Relaxed point defects in Hf2GaAl (C2/m)

Each is one defect in a periodic cell, named by the atoms that it adds and removes. Nearby atoms may have rearranged, and its site needn't be the most stable one. Unless it was free, the lattice is the bulk crystal's, which may come from another functional.

One Hf vacancy (Al16Ga16Hf31), relaxed in r2SCAN:
63
Lattice="-1.4374 -7.6785 7.5788 1.4374 -7.6785 -7.5788 11.798 1.9196 -7.5903" pbc="T T T"
Hf 8.782 -5.739 -11.075
Al 11.568 -9.611 -10.583
Al 11.566 -5.694 -10.584
Al 11.586 -1.876 -10.576
Al 6.177 -5.721 -9.612
Ga 7.748 -7.65 -9.325
Hf 10.486 -7.653 -8.882
Hf 10.509 -3.829 -8.781
Hf 5.146 -7.66 -7.828
Hf 8.083 -9.548 -7.324
Hf 8.075 -5.737 -7.335
Hf 8.079 -1.896 -7.348
Ga 10.81 -13.398 -6.799
Ga 10.806 -9.537 -6.829
Ga 10.803 -5.763 -6.834
Ga 10.81 -1.909 -6.798
Hf 2.714 -9.574 -6.396
Hf 2.706 -5.677 -6.368
Ga 5.455 -5.71 -5.86
Ga 5.46 -9.579 -5.832
Ga 5.428 -1.897 -5.827
Al 7.061 -11.489 -5.545
Al 6.997 -7.647 -5.548
Al 7.06 -3.801 -5.542
Hf 9.843 -11.428 -5.071
Hf 9.844 -3.882 -5.072
Hf 9.691 -7.647 -5.025
Hf 9.829 0.026 -5.046
Al 1.69 -7.622 -4.629
Hf 4.454 -11.514 -4.11
Hf 4.447 -7.628 -4.104
Hf 4.501 -3.843 -4.062
Hf 7.367 -9.558 -3.501
Hf 7.354 -5.735 -3.493
Hf 7.346 -1.897 -3.477
Al 10.144 -5.751 -2.993
Hf 1.994 -13.469 -2.614
Hf 1.993 -9.571 -2.648
Hf 1.997 -5.676 -2.615
Hf 1.97 -1.895 -2.382
Al 4.741 -9.573 -2.067
Al 4.747 -5.739 -2.026
Al 4.745 -1.898 -2.04
Ga 6.324 -11.485 -1.758
Ga 6.318 -7.658 -1.751
Ga 6.33 -3.816 -1.724
Hf 9.067 -7.656 -1.195
Hf 9.075 -3.794 -1.197
Ga 0.998 -11.394 -0.769
Ga 0.995 -7.748 -0.769
Ga 0.961 -3.869 -0.766
Hf 3.73 -11.474 -0.254
Hf 3.717 -7.671 -0.254
Hf 3.717 -3.807 -0.244
Hf 6.642 -5.747 0.249
Hf 1.28 -5.79 1.213
Ga 4.042 -5.746 1.723
Al 5.617 -7.672 2.036
Al 0.323 -11.196 2.876
Al 0.322 -7.948 2.875
Al 0.256 -3.846 2.951
Hf 3.065 -7.625 3.514
Ga -0.479 -7.601 6.812

One Ga vacancy (Al16Ga15Hf32), relaxed in r2SCAN:
63
Lattice="-1.4374 -7.6785 7.5788 1.4374 -7.6785 -7.5788 11.798 1.9196 -7.5903" pbc="T T T"
Ga 12.263 -5.76 -14.383
Hf 8.822 -5.757 -11.06
Al 11.55 -9.594 -10.579
Al 11.553 -1.923 -10.576
Al 11.601 -5.762 -10.515
Al 6.186 -5.753 -9.615
Ga 7.76 -7.674 -9.319
Hf 10.499 -7.671 -8.773
Hf 10.505 -3.851 -8.77
Hf 5.147 -7.679 -7.831
Hf 8.091 -9.588 -7.326
Hf 8.115 -5.756 -7.318
Hf 8.085 -1.923 -7.327
Ga 10.823 -9.596 -6.784
Ga 10.866 -5.761 -6.817
Ga 10.821 -1.92 -6.785
Hf 2.733 -9.611 -6.392
Hf 2.728 -5.743 -6.388
Ga 5.477 -9.607 -5.852
Ga 5.468 -5.75 -5.853
Ga 5.478 -1.915 -5.833
Al 7.057 -11.527 -5.55
Al 7.042 -7.674 -5.541
Al 7.049 -3.839 -5.539
Hf 9.807 -7.664 -5.051
Hf 9.825 -11.532 -5.041
Hf 9.814 -3.856 -5.049
Hf 9.821 0.016 -5.041
Al 1.689 -7.68 -4.607
Hf 4.471 -11.522 -4.096
Hf 4.455 -7.68 -4.102
Hf 4.47 -3.836 -4.09
Hf 7.353 -9.611 -3.498
Hf 7.337 -5.754 -3.49
Hf 7.344 -1.91 -3.488
Al 10.099 -5.76 -2.975
Hf 1.982 -13.428 -2.526
Hf 2.007 -9.566 -2.54
Hf 2.003 -5.791 -2.544
Hf 1.981 -1.928 -2.518
Al 4.767 -9.6 -2.054
Al 4.764 -5.763 -2.049
Al 4.748 -1.919 -2.038
Ga 6.332 -11.52 -1.741
Ga 6.341 -7.683 -1.746
Ga 6.332 -3.834 -1.738
Hf 9.076 -7.692 -1.196
Hf 9.077 -3.825 -1.194
Ga 0.961 -11.47 -0.793
Ga 0.962 -3.89 -0.79
Hf 3.704 -11.481 -0.259
Hf 3.725 -7.684 -0.265
Hf 3.708 -3.869 -0.261
Hf 6.644 -5.766 0.237
Hf 1.298 -9.506 1.146
Hf 1.295 -5.853 1.152
Ga 4.04 -5.763 1.741
Al 5.618 -7.673 2.034
Al 0.269 -11.488 2.973
Al 0.232 -7.683 2.996
Al 0.268 -3.861 2.972
Hf 3.005 -7.675 3.477
Ga -0.463 -7.676 6.793

One Al vacancy (Al15Ga16Hf32), relaxed in r2SCAN:
63
Lattice="-1.4374 -7.6785 7.5788 1.4374 -7.6785 -7.5788 11.798 1.9196 -7.5903" pbc="T T T"
Ga 12.272 -5.765 -14.381
Hf 8.778 -5.728 -11.071
Al 11.529 -9.597 -10.569
Al 11.551 -5.752 -10.565
Al 11.544 -1.921 -10.581
Al 6.194 -5.697 -9.62
Ga 7.71 -7.657 -9.333
Hf 10.466 -7.67 -8.784
Hf 10.514 -3.828 -8.773
Hf 5.171 -7.653 -7.906
Hf 8.059 -9.598 -7.424
Hf 8.087 -5.73 -7.335
Hf 8.075 -1.919 -7.307
Ga 10.811 -9.598 -6.8
Ga 10.833 -5.754 -6.794
Ga 10.827 -1.918 -6.788
Hf 2.745 -9.6 -6.421
Hf 2.725 -5.765 -6.392
Ga 5.484 -9.597 -5.927
Ga 5.478 -5.764 -5.852
Ga 5.445 -1.92 -5.762
Al 7.061 -11.509 -5.578
Al 7.066 -7.686 -5.579
Al 7.045 -3.835 -5.512
Hf 9.821 -11.525 -5.065
Hf 9.83 -7.675 -5.054
Hf 9.815 -3.843 -5.044
Hf 9.812 0.005 -5.045
Al 1.698 -7.691 -4.604
Hf 4.465 -11.488 -4.12
Hf 4.474 -7.707 -4.12
Hf 4.448 -3.886 -4.039
Hf 7.333 -9.597 -3.516
Hf 7.339 -5.788 -3.494
Hf 7.284 -1.92 -3.421
Al 10.109 -5.766 -2.988
Hf 1.997 -13.433 -2.536
Hf 1.977 -9.596 -2.531
Hf 2.002 -5.764 -2.542
Hf 2.007 -1.923 -2.539
Al 4.744 -9.597 -2.042
Al 4.758 -5.818 -2.04
Ga 6.272 -3.861 -1.755
Ga 6.341 -11.49 -1.739
Ga 6.346 -7.705 -1.737
Hf 9.088 -7.693 -1.202
Hf 9.025 -3.846 -1.208
Ga 0.959 -11.515 -0.789
Ga 0.971 -7.678 -0.787
Ga 0.973 -3.846 -0.802
Hf 3.728 -3.868 -0.323
Hf 3.701 -11.49 -0.229
Hf 3.71 -7.705 -0.226
Hf 6.65 -5.785 0.248
Hf 1.287 -9.596 1.214
Hf 1.291 -5.754 1.196
Ga 4.042 -5.754 1.731
Al 5.608 -7.683 2.068
Al 0.255 -11.523 2.977
Al 0.262 -7.675 2.989
Al 0.249 -3.827 2.983
Hf 3.015 -7.636 3.546
Ga -0.462 -7.677 6.776
